Relaxed structures from a DFT study of the ligand transfer F* + AlCl3 → Cl* + AlFCl2, which hands Cl to a top Hf atom (originally bonded to 5 F and 3 O) on fluorinated monoclinic HfO2(-111), with 18.3 F per nm²

They can include metastable forms and reference structures, such as a clean host or a free molecule. Learned potentials proposed many of the starting structures, and made any amorphous part.

A slab (AlCl3F48Hf36O48), relaxed in r2SCAN+rVV10 with the first 48 atoms held:
136
Lattice="11.8704 0 0 -4.9449 11.0328 0 0 0 27.5" pbc="T T F"
F 9.338 1.95 6.002
F 3.736 5.632 6
F -1.868 9.308 6
F 6.496 1.331 6.55
F 0.893 5.012 6.549
F 7.156 8.689 6.55
F 2.478 2.904 6.79
F 8.741 6.584 6.793
F 3.136 10.257 6.793
F -0.059 2.375 6.91
F 6.208 6.051 6.912
F 0.603 9.726 6.913
F 7.902 3.656 7.112
F 2.297 7.333 7.113
F -3.308 11.009 7.113
F 10.588 0.273 7.436
F 4.982 3.952 7.436
F -0.624 7.63 7.437
O 4.238 0.622 7.831
Hf 9.644 2.478 7.787
O -1.368 4.301 7.831
Hf 4.039 6.155 7.787
O 4.898 7.978 7.832
Hf -1.566 9.832 7.786
Hf 6.326 0.195 8.047
Hf 0.721 3.875 8.045
Hf 6.986 7.552 8.046
Hf 3.796 2.488 8.232
Hf -1.809 6.166 8.234
Hf 4.457 9.844 8.233
F 8.348 0.873 8.5
F 2.743 4.551 8.499
F -2.862 8.229 8.502
Hf 0.484 0.349 8.714
Hf 6.749 4.027 8.713
Hf 1.143 7.705 8.713
F 1.806 2.053 8.871
O 5.873 2.157 8.941
F 8.072 5.729 8.873
O 0.267 5.835 8.941
F 2.467 9.407 8.875
O 6.533 9.512 8.942
O -0.677 2.062 9.205
O 5.588 5.74 9.205
O -0.017 9.419 9.206
O 8.494 3.226 9.455
O 2.889 6.904 9.455
O -2.716 10.583 9.456
O 3.809 2.915 10.166
O -1.792 6.592 10.19
O 4.475 10.267 10.168
O 6.6 0.196 10.466
O 0.991 3.888 10.488
O 7.275 7.561 10.507
O 0.215 0.249 10.815
O 6.477 3.934 10.812
O 0.87 7.607 10.821
Hf 5.506 1.968 11.08
Hf -0.114 5.663 11.127
Hf 6.162 9.329 11.099
O 4.205 0.422 11.244
Hf -0.293 2.314 11.282
O -1.397 4.097 11.284
Hf 5.98 5.998 11.298
O 4.867 7.778 11.26
Hf 0.37 9.67 11.293
O 9.633 1.682 11.514
Hf 8.522 3.458 11.499
O 4.034 5.365 11.542
Hf 2.927 7.149 11.515
O -1.578 9.043 11.543
Hf -2.677 10.832 11.507
Hf 8.349 0.131 11.711
Hf 2.745 3.808 11.71
Hf -2.84 7.478 11.759
O 1.74 1.855 11.998
O 8.042 5.516 11.991
O 2.424 9.21 11.981
O 7.238 1.896 12.308
O 1.651 5.584 12.341
O -3.958 9.26 12.362
O 4.439 2.851 12.627
O 5.093 10.228 12.633
O -1.179 6.531 12.715
O 6.039 6.295 13.341
O 0.407 9.964 13.337
O -0.289 2.547 13.351
O 2.656 0.077 13.588
O 8.885 3.635 13.591
O 3.285 7.4 13.623
O 2.384 3.602 13.831
F 6.437 3.747 13.908
O -3.23 7.291 13.916
F 0.81 7.46 13.908
O 3.024 10.999 13.852
F 0.161 0.06 13.978
Hf 1.489 1.761 14.101
Hf 7.754 5.441 14.06
Hf 2.144 9.135 14.068
F 5.511 1.235 14.321
F -0.034 4.857 14.322
F 6.126 8.642 14.339
Hf 4.458 3.274 14.563
Hf 5.072 10.642 14.599
Hf 1.997 5.582 14.719
Hf -1.104 6.981 14.716
Hf -3.664 9.28 14.677
Hf 7.538 1.928 14.761
Hf -1.408 3.302 14.948
O 4.091 5.156 14.865
O -1.596 8.867 14.905
O 9.624 1.499 14.965
Hf -0.744 10.687 15.025
Hf 4.885 7.005 15.071
F -2.277 5.347 15.188
F 3.258 1.824 15.379
F 3.865 9.181 15.384
F 0.315 2.221 15.701
F 6.639 5.815 15.686
F 0.978 9.466 15.677
F 8.392 3.382 15.938
F 0.457 6.469 15.942
F -2.926 10.783 15.862
F 5.829 2.886 15.99
F 2.868 6.979 15.955
F 6.267 10.379 16.11
F 7.392 0.761 16.243
F 1.935 4.368 16.191
F 7.838 8.287 16.219
F 4.506 0.144 16.817
F -0.991 4.052 16.839
F 5.236 7.539 16.837
Cl -1.82 7.024 17.399
Al -1.211 5.088 18.297
Cl 0.644 5.232 19.218
Cl 9.013 4.251 19.26

A slab (AlCl3F48Hf36O48), relaxed in r2SCAN+rVV10 with the first 48 atoms held:
136
Lattice="11.8704 0 0 -4.9449 11.0328 0 0 0 27.5" pbc="T T F"
F 9.338 1.95 6.002
F 3.736 5.632 6
F -1.868 9.308 6
F 6.496 1.331 6.55
F 0.893 5.012 6.549
F 7.156 8.689 6.55
F 2.478 2.904 6.79
F 8.741 6.584 6.793
F 3.136 10.257 6.793
F -0.059 2.375 6.91
F 6.208 6.051 6.912
F 0.603 9.726 6.913
F 7.902 3.656 7.112
F 2.297 7.333 7.113
F -3.308 11.009 7.113
F 10.588 0.273 7.436
F 4.982 3.952 7.436
F -0.624 7.63 7.437
O 4.238 0.622 7.831
Hf 9.644 2.478 7.787
O -1.368 4.301 7.831
Hf 4.039 6.155 7.787
O 4.898 7.978 7.832
Hf -1.566 9.832 7.786
Hf 6.326 0.195 8.047
Hf 0.721 3.875 8.045
Hf 6.986 7.552 8.046
Hf 3.796 2.488 8.232
Hf -1.809 6.166 8.234
Hf 4.457 9.844 8.233
F 8.348 0.873 8.5
F 2.743 4.551 8.499
F -2.862 8.229 8.502
Hf 0.484 0.349 8.714
Hf 6.749 4.027 8.713
Hf 1.143 7.705 8.713
F 1.806 2.053 8.871
O 5.873 2.157 8.941
F 8.072 5.729 8.873
O 0.267 5.835 8.941
F 2.467 9.407 8.875
O 6.533 9.512 8.942
O -0.677 2.062 9.205
O 5.588 5.74 9.205
O -0.017 9.419 9.206
O 8.494 3.226 9.455
O 2.889 6.904 9.455
O -2.716 10.583 9.456
O 3.81 2.907 10.174
O -1.794 6.596 10.171
O 4.471 10.268 10.175
O 6.605 0.203 10.488
O 0.999 3.878 10.475
O 7.259 7.561 10.477
O 0.211 0.253 10.815
O 6.476 3.925 10.814
O 0.869 7.605 10.815
Hf 5.507 1.972 11.092
Hf -0.104 5.651 11.089
Hf 6.164 9.326 11.09
O -1.395 4.096 11.244
O 4.213 0.42 11.275
Hf -0.294 2.312 11.286
Hf 5.97 5.988 11.295
O 4.87 7.774 11.275
Hf 0.368 9.664 11.3
O 9.633 1.684 11.532
Hf 8.531 3.472 11.507
O 4.023 5.359 11.529
Hf 2.922 7.144 11.514
O -1.581 9.041 11.534
Hf -2.681 10.826 11.517
Hf 8.344 0.128 11.727
Hf 2.737 3.808 11.717
Hf -2.868 7.489 11.715
O 1.751 1.854 11.998
O 8.017 5.534 11.976
O 2.42 9.198 11.99
O 7.255 1.904 12.343
O 1.635 5.575 12.329
O -3.968 9.263 12.332
O 4.443 2.874 12.643
O -1.18 6.536 12.642
O 5.089 10.21 12.65
O -0.267 2.582 13.347
O 5.992 6.21 13.352
O 0.387 9.885 13.354
O 2.658 0.065 13.604
O 8.978 3.789 13.58
O 3.303 7.381 13.61
F 0.163 0.071 13.937
O 2.373 3.621 13.855
O -3.245 7.3 13.854
F 0.823 7.386 13.941
O 3.004 10.945 13.859
F 6.472 3.711 13.952
Hf 1.496 1.76 14.092
Hf 7.757 5.448 14.079
Hf 2.141 9.089 14.093
F 5.486 1.199 14.298
F -0.117 4.89 14.329
F 6.151 8.55 14.298
Hf 4.461 3.279 14.58
Hf -1.168 6.957 14.584
Hf 5.102 10.62 14.582
O 9.599 1.477 14.799
Hf 7.502 1.85 14.782
Hf 1.918 5.57 14.768
Hf -3.706 9.246 14.789
Hf -1.425 3.28 14.97
O 4.007 5.137 14.987
Hf 4.854 6.966 15.046
O -1.615 8.824 14.976
Hf -0.756 10.642 15.035
F 3.247 1.843 15.383
F -2.363 5.505 15.396
F 3.907 9.164 15.376
F 0.308 2.16 15.682
F 6.604 5.785 15.689
F 0.981 9.452 15.693
F 8.397 3.329 15.893
F 2.713 7.054 15.914
F -2.893 10.752 15.901
F 5.816 2.823 16.002
F 0.164 6.542 16.019
F 6.473 10.176 15.986
F 7.372 0.685 16.248
F 1.738 4.42 16.25
F 8.021 8.075 16.257
F 4.531 0.175 16.797
F -0.996 3.976 16.828
F 5.192 7.521 16.81
Cl 10.044 1.358 17.979
Al -1.274 3.356 18.53
Cl 9.002 4.569 19.142
Cl 0.58 3.524 19.467

A slab (AlCl3F48Hf36O48), relaxed in r2SCAN+rVV10 with the first 48 atoms held:
136
Lattice="11.8704 0 0 -4.9449 11.0328 0 0 0 27.5" pbc="T T F"
F 9.338 1.95 6.002
F 3.736 5.632 6
F -1.868 9.308 6
F 6.496 1.331 6.55
F 0.893 5.012 6.549
F 7.156 8.689 6.55
F 2.478 2.904 6.79
F 8.741 6.584 6.793
F 3.136 10.257 6.793
F -0.059 2.375 6.91
F 6.208 6.051 6.912
F 0.603 9.726 6.913
F 7.902 3.656 7.112
F 2.297 7.333 7.113
F -3.308 11.009 7.113
F 10.588 0.273 7.436
F 4.982 3.952 7.436
F -0.624 7.63 7.437
O 4.238 0.622 7.831
Hf 9.644 2.478 7.787
O -1.368 4.301 7.831
Hf 4.039 6.155 7.787
O 4.898 7.978 7.832
Hf -1.566 9.832 7.786
Hf 6.326 0.195 8.047
Hf 0.721 3.875 8.045
Hf 6.986 7.552 8.046
Hf 3.796 2.488 8.232
Hf -1.809 6.166 8.234
Hf 4.457 9.844 8.233
F 8.348 0.873 8.5
F 2.743 4.551 8.499
F -2.862 8.229 8.502
Hf 0.484 0.349 8.714
Hf 6.749 4.027 8.713
Hf 1.143 7.705 8.713
F 1.806 2.053 8.871
O 5.873 2.157 8.941
F 8.072 5.729 8.873
O 0.267 5.835 8.941
F 2.467 9.407 8.875
O 6.533 9.512 8.942
O -0.677 2.062 9.205
O 5.588 5.74 9.205
O -0.017 9.419 9.206
O 8.494 3.226 9.455
O 2.889 6.904 9.455
O -2.716 10.583 9.456
O 3.814 2.909 10.168
O -1.791 6.594 10.166
O 4.475 10.269 10.19
O 6.618 0.213 10.508
O 0.991 3.876 10.471
O 7.258 7.569 10.489
O 0.207 0.249 10.822
O 6.479 3.92 10.816
O 0.873 7.609 10.814
Hf 5.496 1.971 11.09
Hf -0.097 5.65 11.085
Hf 6.152 9.336 11.128
O 4.208 0.422 11.258
Hf -0.291 2.312 11.298
O -1.401 4.101 11.264
Hf 5.973 5.994 11.289
O 4.867 7.774 11.271
Hf 0.377 9.672 11.297
O 9.631 1.686 11.537
Hf 8.538 3.478 11.494
O 4.028 5.357 11.524
Hf 2.923 7.14 11.512
O -1.572 9.044 11.533
Hf -2.681 10.826 11.513
Hf 2.738 3.81 11.711
Hf -2.856 7.491 11.704
Hf 8.374 0.112 11.759
O 1.763 1.851 11.978
O 8.029 5.528 11.969
O 2.436 9.198 11.988
O 1.634 5.576 12.319
O -3.954 9.264 12.343
O 7.258 1.903 12.368
O 4.426 2.859 12.634
O -1.169 6.528 12.63
O 5.074 10.197 12.721
O -0.242 2.615 13.336
O 5.995 6.242 13.337
O 0.419 9.941 13.332
O 2.638 0.052 13.616
O 8.845 3.699 13.618
O 3.284 7.356 13.604
O 2.371 3.636 13.84
O -3.222 7.288 13.823
F 0.159 0.094 13.905
F 6.416 3.756 13.894
F 0.821 7.41 13.927
O 2.999 10.973 13.915
Hf 1.488 1.781 14.069
Hf 7.741 5.466 14.062
Hf 2.157 9.101 14.07
F 5.509 1.246 14.305
F -0.112 4.9 14.317
F 6.197 8.542 14.327
Hf 7.567 1.966 14.57
Hf 4.441 3.287 14.581
Hf -1.156 6.94 14.573
Hf -3.621 9.25 14.73
Hf 5.165 10.643 14.719
O 9.611 1.5 14.751
Hf 1.928 5.591 14.756
O -1.527 8.824 14.876
Hf -1.405 3.313 15.047
O 4.013 5.155 14.97
Hf 4.859 6.985 15.042
Hf -0.722 10.668 15.033
F 3.937 9.108 15.317
F 3.229 1.842 15.374
F -2.363 5.46 15.353
F 0.295 2.067 15.674
F 6.607 5.797 15.678
F 1.006 9.482 15.67
F 8.38 3.267 15.927
F 2.727 7.053 15.926
F 6.726 10.13 15.944
F 5.797 2.923 15.983
F 0.187 6.54 16.007
F -2.726 10.661 15.95
F 1.754 4.409 16.224
F 8.196 8.025 16.19
F 7.238 0.82 16.257
F 4.642 0.267 16.77
F -1.054 3.821 16.822
F 5.217 7.53 16.811
Cl 9.736 0.151 17.453
Al 7.63 0.486 17.986
Cl 1.892 9.705 18.628
Cl 7.311 2.247 19.036

A slab (ClF47Hf36O48), relaxed in r2SCAN+rVV10 with the first 48 atoms held:
132
Lattice="11.8704 0 0 -4.9449 11.0328 0 0 0 27.5" pbc="T T F"
F 9.338 1.95 6.002
F 3.736 5.632 6
F -1.868 9.308 6
F 6.496 1.331 6.55
F 0.893 5.012 6.549
F 7.156 8.689 6.55
F 2.478 2.904 6.79
F 8.741 6.584 6.793
F 3.136 10.257 6.793
F -0.059 2.375 6.91
F 6.208 6.051 6.912
F 0.603 9.726 6.913
F 7.902 3.656 7.112
F 2.297 7.333 7.113
F -3.308 11.009 7.113
F 10.588 0.273 7.436
F 4.982 3.952 7.436
F -0.624 7.63 7.437
O 4.238 0.622 7.831
Hf 9.644 2.478 7.787
O -1.368 4.301 7.831
Hf 4.039 6.155 7.787
O 4.898 7.978 7.832
Hf -1.566 9.832 7.786
Hf 6.326 0.195 8.047
Hf 0.721 3.875 8.045
Hf 6.986 7.552 8.046
Hf 3.796 2.488 8.232
Hf -1.809 6.166 8.234
Hf 4.457 9.844 8.233
F 8.348 0.873 8.5
F 2.743 4.551 8.499
F -2.862 8.229 8.502
Hf 0.484 0.349 8.714
Hf 6.749 4.027 8.713
Hf 1.143 7.705 8.713
F 1.806 2.053 8.871
O 5.873 2.157 8.941
F 8.072 5.729 8.873
O 0.267 5.835 8.941
F 2.467 9.407 8.875
O 6.533 9.512 8.942
O -0.677 2.062 9.205
O 5.588 5.74 9.205
O -0.017 9.419 9.206
O 8.494 3.226 9.455
O 2.889 6.904 9.455
O -2.716 10.583 9.456
O 3.813 2.913 10.168
O -1.795 6.588 10.17
O 4.469 10.269 10.177
O 6.603 0.207 10.493
O 1 3.873 10.476
O 7.262 7.563 10.487
O 0.213 0.248 10.819
O 6.475 3.929 10.817
O 0.871 7.607 10.815
Hf 5.508 1.974 11.089
Hf -0.094 5.645 11.081
Hf 6.146 9.338 11.11
O 4.207 0.42 11.267
Hf -0.299 2.308 11.296
O -1.388 4.095 11.254
Hf 5.976 5.995 11.31
O 4.866 7.776 11.264
Hf 0.369 9.668 11.301
O 9.625 1.689 11.524
Hf 8.531 3.479 11.515
Hf 2.925 7.15 11.516
O -1.586 9.034 11.537
Hf -2.676 10.822 11.502
O 4.033 5.361 11.554
Hf 8.356 0.13 11.736
Hf 2.74 3.807 11.711
Hf -2.869 7.467 11.707
O 1.758 1.845 11.991
O 8.018 5.53 11.995
O 2.419 9.207 11.987
O 1.64 5.577 12.328
O 7.246 1.913 12.352
O -3.972 9.254 12.356
O 4.417 2.852 12.63
O -1.163 6.527 12.625
O 5.104 10.233 12.664
O 0.389 9.917 13.349
O -0.288 2.509 13.356
O 6.039 6.306 13.363
O 2.618 0.008 13.608
O 8.957 3.762 13.58
O 3.303 7.403 13.603
O 2.356 3.616 13.849
F 6.398 3.765 13.895
O -3.209 7.281 13.858
F 0.834 7.409 13.916
O 3.003 10.981 13.868
F 0.158 0.016 14.113
Hf 1.474 1.75 14.076
Hf 7.755 5.421 14.12
Hf 2.141 9.114 14.081
F 5.469 1.219 14.301
F -0.096 4.871 14.317
F 6.162 8.672 14.444
Hf 4.414 3.296 14.561
Hf -1.135 6.949 14.555
Hf -3.606 9.252 14.645
Hf 7.476 1.93 14.737
Hf 1.935 5.59 14.747
Hf 5.047 10.683 14.655
O 9.539 1.553 14.95
O 4.02 5.178 14.921
O -1.558 8.817 14.945
Hf 4.863 7.016 15.05
Hf -1.421 3.321 15.057
Hf -0.749 10.665 15.058
F 3.236 1.811 15.356
F -2.321 5.507 15.381
F 3.865 9.166 15.376
F 0.355 2.198 15.68
F 6.598 5.841 15.706
F 0.99 9.494 15.693
F 8.16 3.543 15.793
F 2.707 7.067 15.907
F -2.879 10.705 15.907
F 5.733 2.876 15.994
F 0.2 6.53 15.992
F 7.336 0.799 16.244
F 1.811 4.441 16.245
F 7.967 8.237 16.215
F 6.056 10.468 16.273
F 4.522 0.185 16.827
F 5.122 7.475 16.856
Cl -1.236 3.727 17.361
